Relaxed structures: AgNbO3/NaSbO3 on CaTiO3(001)

Each layer is strained to the substrate's lattice, and an alloy is one ordered cell. In a superlattice, the layers' middles were held while the interfaces relaxed.

Bulk AgNbO3, strained in its (001) plane, started from a⁻a⁻c⁺ tilts (AgNbO3), relaxed in r2SCAN:
{"group": "Pnma", "cell": {"a": 5.401, "b": 8.012, "c": 5.401}, "sites": [["Ag", "4c", 0.0095, 0.75, 0.5007], ["Nb", "4a", 0, 0, 0], ["O", "4c", 0.0101, 0.25, 0.036], ["O", "8d", 0.1934, 0.0186, 0.6931]]}

Bulk AgNbO3, strained in its (001) plane, started from a⁻a⁻c⁻ tilts (AgNbO3), relaxed in r2SCAN:
{"group": "C2/c", "cell": {"a": 9.593, "b": 5.401, "c": 5.401, "beta": 123.29}, "sites": [["Ag", "4e", 0, 0.2452, 0.75], ["Nb", "4d", 0.25, 0.25, 0.5], ["O", "4e", 0, 0.2146, 0.25], ["O", "8f", 0.2322, 0.444, 0.7885]]}

A superlattice of the two layers (11 Ag, 13 Na, 11 Nb, 72 O and 13 Sb atoms), relaxed in r2SCAN:
120
Lattice="5.401 0 0 0 5.401 0 0 0 47.0408" pbc="T T T"
Nb 5.4 0.006 0.024
Sb 2.699 2.703 0.025
O 3.758 1.064 0.242
O 4.331 3.757 0.242
O 0.265 0.063 2.018
Ag 5.369 2.596 2.014
O 2.409 2.776 1.999
Ag 2.713 5.318 2.019
O 3.78 1.085 3.838
O 4.331 3.782 3.838
Nb 2.674 2.625 4.011
Nb 0.032 5.324 4.008
O 1.035 1.667 4.198
O 1.676 4.368 4.196
Ag 2.736 0.033 6.018
O 2.904 2.641 6.002
Ag 5.369 2.734 6.018
O 5.198 5.342 6.016
O 1.043 1.656 7.863
O 1.658 4.357 7.863
Nb 0 0 8.012
Nb 2.7 2.7 8.012
O 3.743 1.044 8.162
O 4.358 3.745 8.162
O 0.195 0.054 10.016
Ag 0.004 2.649 10.016
O 2.506 2.755 10.016
Ag 2.697 5.35 10.016
O 3.743 1.044 11.87
O 4.358 3.745 11.87
Nb 0 0 12.019
Nb 2.7 2.7 12.019
O 1.043 1.656 12.168
O 1.658 4.357 12.168
Ag 2.704 0.051 14.022
O 2.895 2.646 14.022
Ag 5.397 2.752 14.022
O 5.206 5.347 14.022
O 1.057 1.638 15.854
O 1.639 4.34 15.87
Nb 5.37 0.086 16.028
Nb 2.72 2.787 16.018
O 3.721 1.031 16.18
O 4.371 3.732 16.185
O 0.208 0.077 18.026
Ag 0.055 2.67 18.02
O 2.476 2.75 18.027
Ag 2.636 5.395 18.03
O 4.371 3.726 19.789
O 3.721 1.015 19.867
Nb 5.35 0.074 20.029
Nb 2.716 2.793 20.017
O 1.114 1.564 20.238
O 1.63 4.31 20.239
Na 2.668 0.194 21.974
O 3.034 2.64 22
Ag 0.025 2.811 21.977
O 5.049 5.298 22.007
O 1.091 1.613 23.643
O 1.67 4.356 23.667
Sb 2.712 2.708 23.957
Sb 0.009 5.387 23.957
O 3.791 1.09 24.253
O 4.32 3.798 24.328
O 0.458 0.132 25.884
Na 5.376 2.489 25.892
O 2.246 2.811 25.882
Na 2.735 5.206 25.87
O 3.785 1.09 27.465
O 4.321 3.789 27.469
Sb 2.704 2.699 27.807
Sb 0.001 5.4 27.807
O 1.086 1.607 28.148
O 1.619 4.307 28.143
Na 2.665 0.205 29.728
O 3.168 2.574 29.73
Na 0.037 2.906 29.729
O 4.935 5.275 29.73
O 1.085 1.607 31.31
O 1.616 4.308 31.31
Sb 0 0 31.652
Sb 2.7 2.7 31.652
O 3.785 1.093 31.995
O 4.316 3.794 31.995
O 0.467 0.125 33.576
Na 5.365 2.495 33.576
O 2.234 2.826 33.576
Na 2.737 5.195 33.576
O 3.785 1.093 35.157
O 4.316 3.794 35.157
Sb 0 0 35.499
Sb 2.7 2.7 35.499
O 1.085 1.607 35.842
O 1.616 4.308 35.842
Na 2.664 0.206 37.423
O 3.167 2.575 37.423
Na 0.036 2.906 37.423
O 4.934 5.276 37.423
O 1.085 1.607 39.004
O 1.616 4.307 39.003
Sb 2.701 2.7 39.347
Sb 0 5.4 39.344
O 3.785 1.092 39.689
O 4.317 3.793 39.689
O 0.465 0.122 41.267
Na 5.365 2.495 41.274
O 2.237 2.826 41.27
Na 2.735 5.194 41.272
O 3.778 1.084 42.862
O 4.319 3.785 42.869
Sb 2.697 2.696 43.196
Sb 0.001 5.398 43.188
O 1.075 1.615 43.526
O 1.621 4.312 43.535
Na 2.69 0.173 45.139
O 3.133 2.583 45.123
Na 0.025 2.883 45.138
O 5.022 5.317 45.121
O 1.11 1.584 46.781
O 1.595 4.281 46.778
